Relaxed structures: Fm-3m RbH(110) on Pnnm InS(101)

5 cells of RbH(110) on 2 of InS(101), with [001] along [10-1]; the film is strained by +1.6% and +0.4% in the plane and −0.5% along its normal. The learned potential PET-MAD placed the film on the substrate, for up to three pairs of terminations. DFT then relaxed up to 6 Å on each side of the interface, with the rest of the substrate held and the rest of the film rigid, and the same atoms of each slab alone.

The interface (45 H, 64 In, 45 Rb and 64 S atoms), relaxed in r2SCAN+rVV10:
218
Lattice="5.9813 0 0 0 21.3998 0 0 0 53.76" pbc="T T F"
S 3.587 1.556 6.92
S 0.596 3.794 6.878
S 3.587 12.256 6.92
S 0.596 14.494 6.878
S 0.738 7.026 6.989
S 3.728 9.033 6.993
S 0.738 17.726 6.989
S 3.728 19.733 6.993
In 3.274 6.56 7.127
In 0.283 9.495 7.121
In 3.274 17.26 7.127
In 0.283 20.195 7.121
In 1.133 1.46 7.29
In 4.133 3.897 7.286
In 1.133 12.16 7.29
In 4.133 14.597 7.286
In 0.435 6.563 9.518
In 3.429 9.486 9.526
In 0.435 17.263 9.518
In 3.429 20.186 9.526
S 0.762 1.569 9.886
S 3.756 3.79 9.886
S 3.869 7.008 9.894
S 0.878 9.044 9.891
S 0.762 12.269 9.886
S 3.756 14.49 9.886
S 3.869 17.708 9.894
S 0.878 19.744 9.891
In 4.206 1.359 10.177
In 1.222 3.999 10.188
In 4.206 12.059 10.177
In 1.222 14.699 10.188
In 3.679 6.625 12.451
In 0.689 9.425 12.451
In 3.679 17.325 12.451
In 0.689 20.125 12.451
S 4.036 1.636 12.766
S 1.046 3.714 12.766
S 4.036 12.336 12.766
S 1.046 14.414 12.766
S 1.173 6.986 12.878
S 4.163 9.064 12.878
S 1.173 17.686 12.878
S 4.163 19.764 12.878
In 1.529 1.275 13.192
In 4.52 4.075 13.192
In 1.529 11.975 13.192
In 4.52 14.775 13.192
In 1.065 6.625 15.418
In 4.056 9.425 15.418
In 1.065 17.325 15.418
In 4.056 20.125 15.418
S 1.422 1.636 15.733
S 4.413 3.714 15.733
S 1.422 12.336 15.733
S 4.413 14.414 15.733
S 4.54 6.986 15.845
S 1.549 9.064 15.845
S 4.54 17.686 15.845
S 1.549 19.764 15.845
In 4.896 1.275 16.159
In 1.906 4.075 16.159
In 4.896 11.975 16.159
In 1.906 14.775 16.159
In 4.432 6.625 18.385
In 1.442 9.425 18.385
In 4.432 17.325 18.385
In 1.442 20.125 18.385
S 4.789 1.636 18.7
S 1.798 3.714 18.7
S 4.789 12.336 18.7
S 1.798 14.414 18.7
S 1.925 6.986 18.811
S 4.916 9.064 18.811
S 1.925 17.686 18.811
S 4.916 19.764 18.811
In 2.282 1.275 19.126
In 5.273 4.075 19.126
In 2.282 11.975 19.126
In 5.273 14.775 19.126
In 1.818 6.625 21.352
In 4.809 9.425 21.352
In 1.818 17.325 21.352
In 4.809 20.125 21.352
S 2.175 1.636 21.666
S 5.165 3.714 21.666
S 2.175 12.336 21.666
S 5.165 14.414 21.666
S 5.292 6.986 21.778
S 2.301 9.064 21.778
S 5.292 17.686 21.778
S 2.301 19.764 21.778
In 5.649 1.275 22.093
In 2.658 4.075 22.093
In 5.649 11.975 22.093
In 2.658 14.775 22.093
In 2.224 9.393 24.333
In 5.18 17.265 24.305
In 2.178 20.156 24.308
In 5.203 6.612 24.38
S 5.562 1.584 24.612
S 2.538 3.703 24.623
S 5.674 9.078 24.642
S 5.521 12.346 24.63
S 2.513 14.435 24.618
S 2.675 6.952 24.711
S 2.666 17.728 24.713
S 5.686 19.676 24.85
In 3.002 11.98 24.93
In 3.077 1.29 25.036
In 0.015 4.019 25.102
In 0.024 14.742 25.214
In 5.446 9.416 27.141
In 2.592 17.45 27.209
In 2.427 6.836 27.255
In 5.642 19.958 27.366
S 2.924 12.392 27.454
S 3.176 1.766 27.566
S 0.033 3.399 27.641
S 5.909 7.03 27.72
S 2.99 9.191 27.68
S 5.861 14.332 27.76
In 3.289 14.845 27.85
In 0.855 0.971 28.051
In 2.421 4.166 28.086
In 0.567 11.831 28.088
S 3.289 19.669 28.133
S 0.41 17.801 28.374
H 2.973 14.776 29.673
H 0.761 12.06 29.95
H 1.001 0.96 29.956
H 2.391 4.007 29.973
Rb 5.168 4.939 30.222
Rb 4.125 0.537 30.311
Rb 3.982 12.446 30.445
Rb 4.13 17.182 30.399
Rb 4.473 8.542 30.495
H 1.437 8.438 30.995
Rb 1.318 19.566 31.342
Rb 1.289 14.86 31.964
H 4.373 19.509 32.095
Rb 1.567 2.418 32.346
H 4.375 14.941 32.327
H 4.6 2.422 32.361
Rb 1.313 10.614 32.484
Rb 1.685 6.449 32.619
H 4.615 6.418 32.556
H 4.323 10.708 32.558
H 1.421 17.16 33.965
H 1.511 0.109 34.14
Rb 4.5 0.03 34.302
H 1.422 12.965 34.301
Rb 4.411 17.223 34.264
Rb 4.409 12.931 34.435
H 1.519 4.281 34.499
Rb 4.519 4.325 34.497
Rb 4.485 8.607 34.465
H 1.493 8.592 34.589
Rb 1.47 2.195 36.467
H 4.46 2.195 36.467
Rb 1.47 6.475 36.467
H 4.46 6.475 36.467
Rb 1.47 10.755 36.467
H 4.46 10.755 36.467
Rb 1.47 15.035 36.467
H 4.46 15.035 36.467
Rb 1.47 19.315 36.467
H 4.46 19.315 36.467
H 1.47 0.055 38.563
Rb 4.46 0.055 38.563
H 1.47 4.335 38.563
Rb 4.46 4.335 38.563
H 1.47 8.615 38.563
Rb 4.46 8.615 38.563
H 1.47 12.895 38.563
Rb 4.46 12.895 38.563
H 1.47 17.175 38.563
Rb 4.46 17.175 38.563
Rb 1.47 2.195 40.658
H 4.46 2.195 40.658
Rb 1.47 6.475 40.658
H 4.46 6.475 40.658
Rb 1.47 10.755 40.658
H 4.46 10.755 40.658
Rb 1.47 15.035 40.658
H 4.46 15.035 40.658
Rb 1.47 19.315 40.658
H 4.46 19.315 40.658
H 1.46 0.053 42.685
H 1.46 4.333 42.685
H 1.46 8.613 42.685
H 1.46 12.893 42.685
H 1.46 17.173 42.685
Rb 4.444 0.055 42.761
Rb 4.444 4.335 42.761
Rb 4.444 8.615 42.761
Rb 4.444 12.895 42.761
Rb 4.444 17.175 42.761
Rb 1.476 2.204 44.831
Rb 1.476 6.484 44.831
Rb 1.476 10.764 44.831
Rb 1.476 15.044 44.831
Rb 1.476 19.324 44.831
H 4.455 2.191 44.952
H 4.455 6.471 44.952
H 4.455 10.751 44.952
H 4.455 15.031 44.952
H 4.455 19.311 44.952
H 1.467 0.069 46.725
H 1.467 4.349 46.725
H 1.467 8.629 46.725
H 1.467 12.909 46.725
H 1.467 17.189 46.725
Rb 4.46 0.055 46.91
Rb 4.46 4.335 46.91
Rb 4.46 8.615 46.91
Rb 4.46 12.895 46.91
Rb 4.46 17.174 46.91

The strained slab of Fm-3m RbH(110) alone (45 H and 45 Rb atoms), relaxed in r2SCAN+rVV10:
90
Lattice="5.9813 0 0 0 21.3998 0 0 0 30.24" pbc="T T F"
Rb 4.475 0.056 6.799
Rb 4.475 4.336 6.799
Rb 4.475 8.616 6.799
Rb 4.475 12.896 6.799
Rb 4.475 17.176 6.799
H 1.479 0.065 6.963
H 1.479 4.345 6.963
H 1.479 8.625 6.963
H 1.479 12.905 6.963
H 1.479 17.185 6.963
H 4.471 2.193 8.736
H 4.471 6.473 8.736
H 4.471 10.753 8.736
H 4.471 15.033 8.736
H 4.471 19.313 8.736
Rb 1.486 2.202 8.85
Rb 1.486 6.482 8.85
Rb 1.486 10.762 8.85
Rb 1.486 15.042 8.85
Rb 1.486 19.322 8.85
Rb 4.479 0.06 10.914
Rb 4.479 4.34 10.914
Rb 4.479 8.62 10.914
Rb 4.479 12.9 10.914
Rb 4.479 17.18 10.914
H 1.484 0.054 10.988
H 1.484 4.334 10.988
H 1.484 8.614 10.988
H 1.484 12.894 10.988
H 1.484 17.174 10.988
Rb 1.491 2.196 12.998
H 4.482 2.196 12.998
Rb 1.491 6.476 12.998
H 4.482 6.476 12.998
Rb 1.491 10.756 12.998
H 4.482 10.756 12.998
Rb 1.491 15.036 12.998
H 4.482 15.036 12.998
Rb 1.491 19.316 12.998
H 4.482 19.316 12.998
H 1.491 0.056 15.094
Rb 4.482 0.056 15.094
H 1.491 4.336 15.094
Rb 4.482 4.336 15.094
H 1.491 8.616 15.094
Rb 4.482 8.616 15.094
H 1.491 12.896 15.094
Rb 4.482 12.896 15.094
H 1.491 17.176 15.094
Rb 4.482 17.176 15.094
Rb 1.491 2.196 17.189
H 4.482 2.196 17.189
Rb 1.491 6.476 17.189
H 4.482 6.476 17.189
Rb 1.491 10.756 17.189
H 4.482 10.756 17.189
Rb 1.491 15.036 17.189
H 4.482 15.036 17.189
Rb 1.491 19.316 17.189
H 4.482 19.316 17.189
H 1.481 0.054 19.216
H 1.481 4.334 19.216
H 1.481 8.614 19.216
H 1.481 12.894 19.216
H 1.481 17.174 19.216
Rb 4.466 0.056 19.292
Rb 4.466 4.336 19.292
Rb 4.466 8.616 19.292
Rb 4.466 12.896 19.292
Rb 4.466 17.176 19.292
Rb 1.498 2.205 21.362
Rb 1.498 6.485 21.362
Rb 1.498 10.765 21.362
Rb 1.498 15.045 21.362
Rb 1.498 19.325 21.362
H 4.477 2.192 21.483
H 4.477 6.471 21.483
H 4.477 10.751 21.483
H 4.477 15.031 21.483
H 4.477 19.311 21.483
H 1.489 0.07 23.256
H 1.489 4.35 23.256
H 1.489 8.63 23.256
H 1.489 12.91 23.256
H 1.489 17.19 23.256
Rb 4.481 0.055 23.441
Rb 4.481 4.335 23.441
Rb 4.481 8.615 23.441
Rb 4.481 12.895 23.441
Rb 4.481 17.175 23.441
